Relaxed crystal structures

ZrSnW2N6 (P4/mmm), relaxed in r2SCAN+rVV10:
{"group": "P4/mmm", "cell": {"a": 3.687, "c": 10.34}, "sites": [["Zr", "1a", 0, 0, 0], ["Sn", "1b", 0, 0, 0.5], ["W", "2h", 0.5, 0.5, 0.2], ["N", "2h", 0.5, 0.5, 0.3718], ["N", "4i", 0, 0.5, 0.1316]]}

ZrSnW2N6 (C2/c), relaxed in r2SCAN+rVV10:
{"group": "C2/c", "cell": {"a": 10.568, "b": 9.649, "c": 6.026, "beta": 107.44}, "sites": [["Sn", "4e", 0, 0.2729, 0.25], ["Zr", "4e", 0, 0.9063, 0.25], ["W", "8f", 0.2915, 0.0904, 0.2281], ["N", "8f", 0.1038, 0.0913, 0.1325], ["N", "8f", 0.3641, 0.2598, 0.3161], ["N", "8f", 0.3508, 0.0228, -0.0124]]}

ZrSnW2N6 (P-3), relaxed in r2SCAN+rVV10:
{"group": "P-3", "cell": {"a": 5.261, "c": 11.56}, "sites": [["Zr", "2d", "1/3", "2/3", 0.0464], ["Sn", "2d", "1/3", "2/3", 0.3984], ["W", "2c", 0, 0, 0.1826], ["W", "2d", "2/3", "1/3", 0.2324], ["N", "6g", 0.3437, 0.0602, 0.0979], ["N", "6g", 0.3279, 0.3168, 0.2921]]}

ZrW2N4 (P-31m), relaxed in r2SCAN+rVV10:
{"group": "P-31m", "cell": {"a": 5.055, "c": 10.746}, "sites": [["Zr", "1a", 0, 0, 0], ["Zr", "2d", "1/3", "2/3", 0.5], ["W", "6k", 0.334, 0, 0.2503], ["N", "6k", 0.3285, 0, 0.8648], ["N", "6k", 0.3314, 0, 0.6288]]}

ZrSnW2N6 (P3), relaxed in r2SCAN+rVV10:
{"group": "P3", "cell": {"a": 5.075, "c": 57.684}, "sites": [["N", "1a", 0, 0, 0.9351], ["W", "1a", 0, 0, 0.9661], ["N", "3d", 0.6663, 0.0003, 0.9789], ["Zr", "1b", "1/3", "2/3", -0.0009], ["Zr", "1c", "2/3", "1/3", -0.0008], ["N", "3d", 0.3367, -0.0001, 0.0257], ["W", "3d", 0.6654, 0, 0.0478], ["N", "3d", 0.3279, 0, 0.0691], ["Zr", "1a", 0, 0, 0.0932], ["N", "3d", 0.6721, 0, 0.1196], ["W", "3d", 0.3338, 0, 0.1408], ["N", "3d", 0.6689, 0, 0.1633], ["Zr", "1b", "1/3", "2/3", 0.1869], ["Zr", "1c", "2/3", "1/3", 0.1869], ["N", "3d", 0.3326, 0, 0.2112], ["W", "3d", 0.6661, 0, 0.2336], ["N", "3d", 0.3282, 0, 0.255], ["Zr", "1a", 0, 0, 0.2799], ["N", "3d", 0.6719, 0, 0.3053], ["W", "3d", 0.3339, 0, 0.3267], ["N", "3d", 0.6682, 0, 0.3492], ["Zr", "1b", "1/3", "2/3", 0.3731], ["Zr", "1c", "2/3", "1/3", 0.373], ["N", "3d", 0.3317, 0, 0.397], ["W", "3d", 0.6666, 0.0001, 0.4194], ["N", "3d", 0.3248, 0, 0.4409], ["Sn", "1a", 0, 0, 0.4668], ["N", "1c", "2/3", "1/3", 0.4995], ["N", "1c", "2/3", "1/3", 0.5185], ["N", "1b", "1/3", "2/3", 0.5275], ["N", "1b", "1/3", "2/3", 0.5465], ["N", "1a", 0, 0, 0.557], ["N", "1a", 0, 0, 0.576], ["N", "1c", "2/3", "1/3", 0.5883], ["N", "1c", "2/3", "1/3", 0.6072], ["N", "1b", "1/3", "2/3", 0.6208], ["N", "1b", "1/3", "2/3", 0.6398], ["N", "1a", 0, 0, 0.6548], ["N", "1a", 0, 0, 0.6738], ["N", "1c", "2/3", "1/3", 0.6914], ["N", "1c", "2/3", "1/3", 0.7103], ["Sn", "1b", "1/3", "2/3", 0.7599], ["Sn", "1c", "2/3", "1/3", 0.7769], ["Sn", "1a", 0, 0, 0.8006], ["Sn", "1b", "1/3", "2/3", 0.8396], ["Sn", "1c", "2/3", "1/3", 0.8279], ["Sn", "1a", 0, 0, 0.9005], ["Sn", "1b", "1/3", "2/3", 0.8894]]}

ZrSnW3N6 (P-3), relaxed in r2SCAN+rVV10:
{"group": "P-3", "cell": {"a": 5.059, "c": 12.843}, "sites": [["Zr", "2d", "1/3", "2/3", 0.0008], ["N", "6g", 0.3336, -0.0006, 0.108], ["W", "6g", 0.671, 0.0023, 0.2086], ["N", "6g", 0.3348, -0.0097, 0.305], ["Sn", "2d", "1/3", "2/3", 0.4222]]}

ZrSnW2N6 (P-3), relaxed in r2SCAN+rVV10:
{"group": "P-3", "cell": {"a": 5.06, "c": 41.714}, "sites": [["Zr", "2d", "1/3", "2/3", 0], ["N", "6g", 0.3329, -0.0016, 0.0358], ["W", "6g", 0.669, 0.0031, 0.0662], ["N", "6g", 0.3322, -0.0016, 0.097], ["Zr", "2c", 0, 0, 0.1324], ["Zr", "2d", "1/3", "2/3", 0.132], ["N", "6g", 0.6662, 0.0038, 0.1647], ["W", "6g", 0.3331, -0.0002, 0.1957], ["N", "6g", 0.6666, 0.0099, 0.2252], ["Sn", "2d", "2/3", "1/3", 0.2634], ["Sn", "2c", 0, 0, 0.3075], ["Sn", "2d", "1/3", "2/3", 0.3237], ["N", "2d", "2/3", "1/3", 0.3782], ["N", "2d", "2/3", "1/3", 0.4044], ["N", "2c", 0, 0, 0.4222], ["N", "2c", 0, 0, 0.4484], ["N", "2d", "1/3", "2/3", 0.4653], ["N", "2d", "1/3", "2/3", 0.4915]]}

Zr2W3N6 (P63/mcm), relaxed in r2SCAN+rVV10:
{"group": "P6_3/mcm", "cell": {"a": 5.072, "c": 11.066}, "sites": [["Zr", "4d", "1/3", "2/3", 0], ["W", "6g", 0.3283, 0, 0.25], ["N", "12k", 0.3358, 0, 0.6349]]}

ZrSnW2N6 (P1), relaxed in r2SCAN+rVV10:
{"group": "P1", "cell": {"a": 5.088, "b": 5.078, "c": 53.821, "alpha": 89.51, "beta": 89.04, "gamma": 119.95}, "sites": [["N", "1a", 0, 0, 0.9325], ["W", "1a", -0.0698, -0.0375, 0.9671], ["N", "1a", 0.5871, -0.041, 0.9787], ["N", "1a", -0.0759, 0.6239, 0.9802], ["N", "1a", 0.2595, 0.2863, 0.9802], ["Zr", "1a", 0.2566, 0.6236, 1.0024], ["Zr", "1a", 0.5922, 0.2883, 1.0035], ["N", "1a", 0.2468, -0.054, 0.0297], ["N", "1a", -0.0843, 0.2805, 0.0296], ["N", "1a", 0.5794, 0.6137, 0.0296], ["W", "1a", 0.5721, -0.0593, 0.0535], ["W", "1a", -0.0934, 0.6065, 0.0535], ["W", "1a", 0.2408, 0.2751, 0.0536], ["N", "1a", 0.2278, -0.0647, 0.0765], ["N", "1a", -0.1005, 0.2633, 0.0764], ["N", "1a", 0.5717, 0.6071, 0.0765], ["Zr", "1a", -0.108, -0.0712, 0.1027], ["N", "1a", 0.556, -0.0778, 0.1304], ["N", "1a", -0.1163, 0.5941, 0.1304], ["N", "1a", 0.2115, 0.2501, 0.1304], ["W", "1a", 0.2109, -0.0834, 0.1532], ["W", "1a", -0.123, 0.2505, 0.1532], ["W", "1a", 0.5431, 0.5828, 0.1532], ["N", "1a", 0.5382, -0.0893, 0.1773], ["N", "1a", -0.1301, 0.5795, 0.1773], ["N", "1a", 0.2015, 0.2423, 0.1773], ["Zr", "1a", 0.1953, 0.5713, 0.2027], ["Zr", "1a", 0.5294, 0.2384, 0.2027], ["N", "1a", 0.1872, -0.101, 0.2285], ["N", "1a", -0.1453, 0.231, 0.2285], ["N", "1a", 0.5222, 0.5665, 0.2285], ["W", "1a", 0.5136, -0.1069, 0.2526], ["W", "1a", -0.1524, 0.5592, 0.2526], ["W", "1a", 0.1815, 0.227, 0.2526], ["N", "1a", 0.1687, -0.1126, 0.2755], ["N", "1a", -0.1592, 0.2157, 0.2755], ["N", "1a", 0.5129, 0.5595, 0.2755], ["Zr", "1a", -0.1671, -0.119, 0.3022], ["N", "1a", 0.497, -0.1254, 0.3293], ["N", "1a", -0.1751, 0.5464, 0.3294], ["N", "1a", 0.1527, 0.2024, 0.3293], ["W", "1a", 0.152, -0.131, 0.3522], ["W", "1a", -0.1819, 0.2028, 0.3522], ["W", "1a", 0.4842, 0.535, 0.3522], ["N", "1a", 0.4789, -0.137, 0.3763], ["N", "1a", -0.189, 0.5314, 0.3763], ["N", "1a", 0.143, 0.195, 0.3763], ["Zr", "1a", 0.1364, 0.5236, 0.4019], ["Zr", "1a", 0.4704, 0.1907, 0.4019], ["N", "1a", 0.1277, -0.1487, 0.4276], ["N", "1a", -0.2042, 0.1829, 0.4276], ["N", "1a", 0.4638, 0.5194, 0.4276], ["W", "1a", 0.4553, -0.1545, 0.4516], ["W", "1a", -0.2114, 0.512, 0.4516], ["W", "1a", 0.1221, 0.1788, 0.4516], ["N", "1a", 0.1064, -0.1603, 0.4746], ["N", "1a", -0.2181, 0.1646, 0.4746], ["N", "1a", 0.4573, 0.5152, 0.4746], ["Sn", "1a", -0.2263, -0.1669, 0.5023], ["N", "1a", 0.4293, 0.1578, 0.5369], ["N", "1a", 0.423, 0.153, 0.5572], ["N", "1a", 0.0864, 0.4839, 0.5656], ["N", "1a", 0.0802, 0.479, 0.586], ["N", "1a", -0.257, -0.1905, 0.5962], ["N", "1a", 0.7368, 0.8046, 0.6165], ["N", "1a", 0.3992, 0.1347, 0.628], ["N", "1a", 0.393, 0.1296, 0.6484], ["N", "1a", 0.0554, 0.4597, 0.6599], ["N", "1a", 0.049, 0.4548, 0.6802], ["N", "1a", -0.2882, -0.2148, 0.6905], ["N", "1a", 0.7059, 0.7793, 0.7109], ["N", "1a", 0.3687, 0.1114, 0.7199], ["N", "1a", 0.3641, 0.0994, 0.7403], ["Sn", "1a", 0.4756, 0.2473, 0.9268], ["Sn", "1a", 0.6877, 0.8538, 0.9013], ["Sn", "1a", -0.0078, 0.4954, 0.8768], ["Sn", "1a", 0.1778, 0.7934, 0.826], ["Sn", "1a", 0.4788, 0.4127, 0.8446], ["Sn", "1a", -0.3251, -0.2394, 0.7932], ["Sn", "1a", 0.0138, 0.4278, 0.7785]]}

ZrSnW2N6 (R3), relaxed in r2SCAN+rVV10:
{"group": "R3", "cell": {"a": 5.381, "c": 14.037}, "sites": [["W", "3a", 0, 0, 0], ["W", "3a", 0, 0, 0.5013], ["Zr", "3a", 0, 0, 0.2791], ["Sn", "3a", 0, 0, 0.7792], ["N", "9b", 0.0544, 0.3417, 0.0643], ["N", "9b", 0.6581, 0.9496, 0.5643]]}

ZrSnW2N6 (P1), relaxed in r2SCAN+rVV10:
{"group": "P1", "cell": {"a": 5.648, "b": 5.806, "c": 5.947, "alpha": 53, "beta": 54.92, "gamma": 53.99}, "sites": [["Zr", "1a", 0.357, 0.357, 0.357], ["Sn", "1a", 0.6311, 0.621, 0.6715], ["W", "1a", 0.1806, 0.1155, 0.1446], ["W", "1a", 0.8068, 0.8675, 0.879], ["N", "1a", 0.5721, 0.9305, 0.2507], ["N", "1a", 0.2116, 0.538, 0.9848], ["N", "1a", 0.9358, 0.2059, 0.5913], ["N", "1a", 0.4224, 0.0327, 0.7819], ["N", "1a", 0.7757, 0.4322, 0.0477], ["N", "1a", 0.0622, 0.7658, 0.4447]]}

ZrW2N4 (C2/m), relaxed in r2SCAN+rVV10:
{"group": "C2/m", "cell": {"a": 5.139, "b": 9.082, "c": 10.687, "beta": 99.06}, "sites": [["Zr", "2a", 0, 0, 0], ["Zr", "4h", 0, 0.1644, 0.5], ["W", "4i", 0.2159, 0, 0.7418], ["W", "8j", 0.2442, 0.1447, 0.2533], ["N", "4i", 0.1594, 0, 0.3884], ["N", "4i", 0.3773, 0, 0.1337], ["N", "8j", 0.1056, 0.1623, 0.8573], ["N", "8j", 0.1272, 0.3277, 0.3633]]}

ZrSnW2N6 (P21/c), relaxed in r2SCAN+rVV10:
{"group": "P2_1/c", "cell": {"a": 17.624, "b": 5.165, "c": 5.583, "beta": 93.31}, "sites": [["Zr", "4e", 0.1768, 0.0295, 0.2901], ["Sn", "4e", 0.4218, 0.0073, 0.2662], ["W", "4e", 0.0689, 0.5242, 0.3082], ["W", "4e", 0.2902, 0.5108, 0.3583], ["N", "4e", 0.036, 0.6686, 0.6632], ["N", "4e", 0.0988, 0.1898, 0.5637], ["N", "4e", 0.1701, 0.6307, 0.4172], ["N", "4e", 0.2493, 0.1847, 0.595], ["N", "4e", 0.3028, 0.664, 0.7159], ["N", "4e", 0.3877, 0.1216, 0.8972]]}
